Relaxed structures: Fm-3m PaN(100) on P4/mmm FePt(001)

5 cells of PaN(100) on 8 of FePt(001), with [031] along [110]; the film is strained by −1.1% and −1.1% in the plane and +1.1% along its normal. The learned potential PET-MAD placed the film on the substrate, for up to three pairs of terminations. DFT then relaxed up to 6 Å on each side of the interface, with the rest of the substrate held and the rest of the film rigid, and the same atoms of each slab alone.

The interface (32 Fe, 25 N, 25 Pa and 32 Pt atoms), relaxed in r2SCAN+rVV10:
114
Lattice="5.4544 5.4544 0 -5.4544 5.4544 0 0 0 38.4" pbc="T T F"
Pt -1.364 1.364 6.678
Pt 1.364 1.364 6.678
Pt -4.091 4.091 6.678
Pt -1.364 4.091 6.678
Pt 1.364 4.091 6.678
Pt 4.091 4.091 6.678
Pt -1.364 6.818 6.678
Pt 1.364 6.818 6.678
Fe 0 0 8.532
Fe -2.727 2.727 8.532
Fe 0 2.727 8.532
Fe 2.727 2.727 8.532
Fe -2.727 5.454 8.532
Fe 0 5.454 8.532
Fe 2.727 5.454 8.532
Fe 0 8.182 8.532
Pt -1.364 1.364 10.387
Pt 1.364 1.364 10.387
Pt -4.091 4.091 10.387
Pt -1.364 4.091 10.387
Pt 1.364 4.091 10.387
Pt 4.091 4.091 10.387
Pt -1.364 6.818 10.387
Pt 1.364 6.818 10.387
Fe 0 0 12.242
Fe -2.727 2.727 12.242
Fe 0 2.727 12.242
Fe 2.727 2.727 12.242
Fe -2.727 5.454 12.242
Fe 0 5.454 12.242
Fe 2.727 5.454 12.242
Fe 0 8.182 12.242
Pt -1.364 1.364 14.096
Pt 1.364 1.364 14.096
Pt -4.091 4.091 14.096
Pt -1.364 4.091 14.096
Pt 1.364 4.091 14.096
Pt 4.091 4.091 14.096
Pt -1.364 6.818 14.096
Pt 1.364 6.818 14.096
Fe 0.018 0.037 15.928
Fe 2.69 5.472 15.928
Fe -2.745 8.145 15.928
Fe 0.037 8.164 15.928
Fe -2.679 2.749 15.961
Fe -0.021 2.775 15.961
Fe -2.706 5.406 15.961
Fe -0.048 5.433 15.961
Pt -1.358 1.404 17.743
Pt -4.05 4.085 17.743
Pt 1.323 4.097 17.743
Pt 4.091 4.091 17.692
Pt -1.37 6.777 17.743
Pt 1.364 1.363 17.837
Pt 1.364 6.818 17.836
Pt -1.364 4.09 18.293
Fe 2.66 2.909 19.54
Fe 2.909 5.522 19.54
Fe -0.182 8.114 19.54
Fe 0.067 10.727 19.54
Fe -0.111 2.315 19.784
Fe 0.413 5.343 19.784
Fe -2.616 5.867 19.784
Fe 2.315 8.292 19.784
Pa 1.985 3.014 21.591
Pa -4.713 5.167 21.591
Pa 3.014 6.196 21.591
Pa -0.288 7.439 21.591
Pa -1.364 4.09 21.728
N -0.251 1.994 21.832
N 0.733 5.204 21.832
N -2.478 6.187 21.832
N 1.994 8.431 21.832
N 4.09 4.09 22.18
N 1.899 2.991 24.076
N -4.627 5.189 24.076
N 2.991 6.282 24.076
N -0.265 7.353 24.076
Pa -0.269 1.913 24.211
N -1.364 4.09 24.174
Pa 0.813 5.185 24.211
Pa -2.459 6.267 24.211
Pa 1.913 8.449 24.211
Pa 4.09 4.09 24.291
N -0.275 1.908 26.674
Pa 1.907 2.999 26.674
Pa -1.365 4.09 26.674
N 4.089 4.09 26.674
Pa -4.638 5.181 26.674
N 0.816 5.181 26.674
N -2.456 6.272 26.674
Pa 2.998 6.272 26.674
Pa -0.275 7.363 26.674
N 1.907 8.454 26.674
Pa -0.277 1.907 29.145
Pa 4.086 4.089 29.145
Pa 0.814 5.179 29.145
Pa -2.459 6.27 29.145
Pa 1.905 8.452 29.145
N 1.896 3.002 29.239
N -1.377 4.093 29.239
N -4.649 5.184 29.239
N 2.987 6.275 29.239
N -0.286 7.366 29.239
N -0.304 1.915 31.628
Pa 1.897 3.001 31.554
Pa -1.376 4.092 31.554
N 4.06 4.096 31.628
Pa -4.649 5.183 31.554
N 0.787 5.187 31.628
N -2.486 6.278 31.628
Pa 2.987 6.274 31.554
Pa -0.285 7.365 31.554
N 1.878 8.46 31.628

The strained slab of Fm-3m PaN(100) alone (25 N and 25 Pa atoms), relaxed in r2SCAN+rVV10:
50
Lattice="5.4544 5.4544 0 -5.4544 5.4544 0 0 0 23.04" pbc="T T F"
N -0.272 1.903 6.528
N 0.819 5.176 6.528
N -2.453 6.266 6.528
N 1.91 8.448 6.529
N -1.363 9.539 6.529
Pa 1.909 2.994 6.629
Pa -1.363 4.085 6.629
Pa -4.636 5.176 6.629
Pa 3 6.267 6.629
Pa -0.272 7.357 6.629
N 1.911 2.994 9.032
N -1.362 4.084 9.032
N -4.634 5.175 9.032
N 3.002 6.266 9.032
N -0.271 7.357 9.032
Pa -0.271 1.903 9.066
Pa 0.82 5.175 9.066
Pa -2.453 6.266 9.066
Pa 1.911 8.448 9.066
Pa -1.362 9.539 9.066
N -0.271 1.903 11.518
Pa 1.911 2.993 11.518
Pa -1.362 4.084 11.518
Pa -4.635 5.175 11.518
N 0.82 5.175 11.518
N -2.453 6.266 11.518
Pa 3.002 6.266 11.518
Pa -0.271 7.357 11.518
N 1.911 8.448 11.518
N -1.362 9.539 11.518
Pa -0.274 1.901 13.99
Pa 0.817 5.173 13.99
Pa -2.456 6.264 13.99
Pa 1.908 8.446 13.99
Pa -1.365 9.537 13.99
N 1.899 2.996 14.083
N -1.373 4.087 14.083
N -4.646 5.178 14.083
N 2.99 6.269 14.083
N -0.282 7.36 14.083
Pa 1.9 2.995 16.398
Pa -1.373 4.086 16.398
Pa -4.645 5.177 16.398
Pa 2.991 6.268 16.398
Pa -0.282 7.359 16.398
N -0.3 1.909 16.473
N 4.063 4.09 16.473
N 0.791 5.181 16.473
N -2.482 6.272 16.473
N 1.882 8.454 16.473

The interface (32 Fe, 25 N, 25 Pa and 32 Pt atoms), relaxed in r2SCAN+rVV10:
114
Lattice="5.4544 5.4544 0 -5.4544 5.4544 0 0 0 40.32" pbc="T T F"
Fe 0 0 7.35
Fe -2.727 2.727 7.35
Fe 0 2.727 7.35
Fe 2.727 2.727 7.35
Fe -2.727 5.454 7.35
Fe 0 5.454 7.35
Fe 2.727 5.454 7.35
Fe 0 8.182 7.35
Pt -1.364 1.364 9.205
Pt 1.364 1.364 9.205
Pt -4.091 4.091 9.205
Pt -1.364 4.091 9.205
Pt 1.364 4.091 9.205
Pt 4.091 4.091 9.205
Pt -1.364 6.818 9.205
Pt 1.364 6.818 9.205
Fe 0 0 11.059
Fe -2.727 2.727 11.059
Fe 0 2.727 11.059
Fe 2.727 2.727 11.059
Fe -2.727 5.454 11.059
Fe 0 5.454 11.059
Fe 2.727 5.454 11.059
Fe 0 8.182 11.059
Pt -1.364 1.364 12.914
Pt 1.364 1.364 12.914
Pt -4.091 4.091 12.914
Pt -1.364 4.091 12.914
Pt 1.364 4.091 12.914
Pt 4.091 4.091 12.914
Pt -1.364 6.818 12.914
Pt 1.364 6.818 12.914
Fe 0 0 14.769
Fe -2.727 2.727 14.769
Fe 0 2.727 14.769
Fe 2.727 2.727 14.769
Fe -2.727 5.454 14.769
Fe 0 5.454 14.769
Fe 2.727 5.454 14.769
Fe 0 8.182 14.769
Pt 1.369 1.374 16.633
Pt -1.374 4.095 16.642
Pt 1.365 4.091 16.605
Pt -1.366 6.816 16.609
Pt 1.358 6.807 16.642
Pt -1.353 9.538 16.631
Pt 1.362 9.544 16.607
Pt -1.363 1.364 16.677
Fe 0.061 2.819 18.428
Fe 2.698 5.349 18.425
Fe -5.359 5.411 18.429
Fe 2.632 8.226 18.422
Fe -2.731 5.532 18.502
Fe -0.065 5.467 18.493
Fe -0.035 8.116 18.5
Fe -2.655 8.167 18.51
Pt -1.359 1.37 20.024
Pt 1.35 1.387 20.334
Pt -1.396 4.085 20.29
Pt 1.361 4.09 20.311
Pt 4.113 4.122 20.332
Pt 1.388 6.789 20.288
Pt 1.357 9.536 20.305
Pt -1.357 6.825 20.487
Pa 2.911 3.393 22.709
Pa -0.241 4.563 22.724
Pa -3.522 5.569 22.716
Pa 4.059 6.699 22.733
Pa 0.757 7.872 22.716
N -1.378 6.701 23.144
N 0.704 2.344 23.2
N -2.461 3.361 23.2
N 1.941 5.644 23.206
N -0.298 10.054 23.206
N 2.971 3.434 25.278
N -0.295 4.531 25.277
N -3.567 5.617 25.28
N 4.065 6.71 25.26
N 0.79 7.805 25.275
Pa 0.792 2.345 25.431
Pa -2.479 3.436 25.432
Pa 1.885 5.62 25.432
Pa -1.389 6.712 25.424
Pa -0.3 9.984 25.432
N 0.791 2.347 27.882
N -2.481 3.438 27.882
Pa 2.973 3.437 27.882
Pa -0.3 4.528 27.882
Pa -3.572 5.619 27.882
N 1.882 5.619 27.882
N -1.39 6.71 27.882
Pa 4.064 6.71 27.882
Pa 0.791 7.801 27.882
N -0.3 9.983 27.882
Pa 0.789 2.345 30.354
Pa -2.484 3.436 30.354
N 2.962 3.44 30.447
N -0.311 4.531 30.447
N -3.583 5.622 30.447
Pa 1.88 5.618 30.354
Pa -1.393 6.709 30.354
N 4.053 6.713 30.447
N 0.78 7.804 30.447
Pa -0.302 9.981 30.354
N 0.762 2.353 32.836
N -2.51 3.444 32.836
Pa 2.963 3.439 32.762
Pa -0.31 4.53 32.762
Pa -3.583 5.621 32.762
N 1.853 5.626 32.836
N -1.42 6.716 32.836
Pa 4.053 6.712 32.762
Pa 0.781 7.803 32.762
N -0.329 9.989 32.836
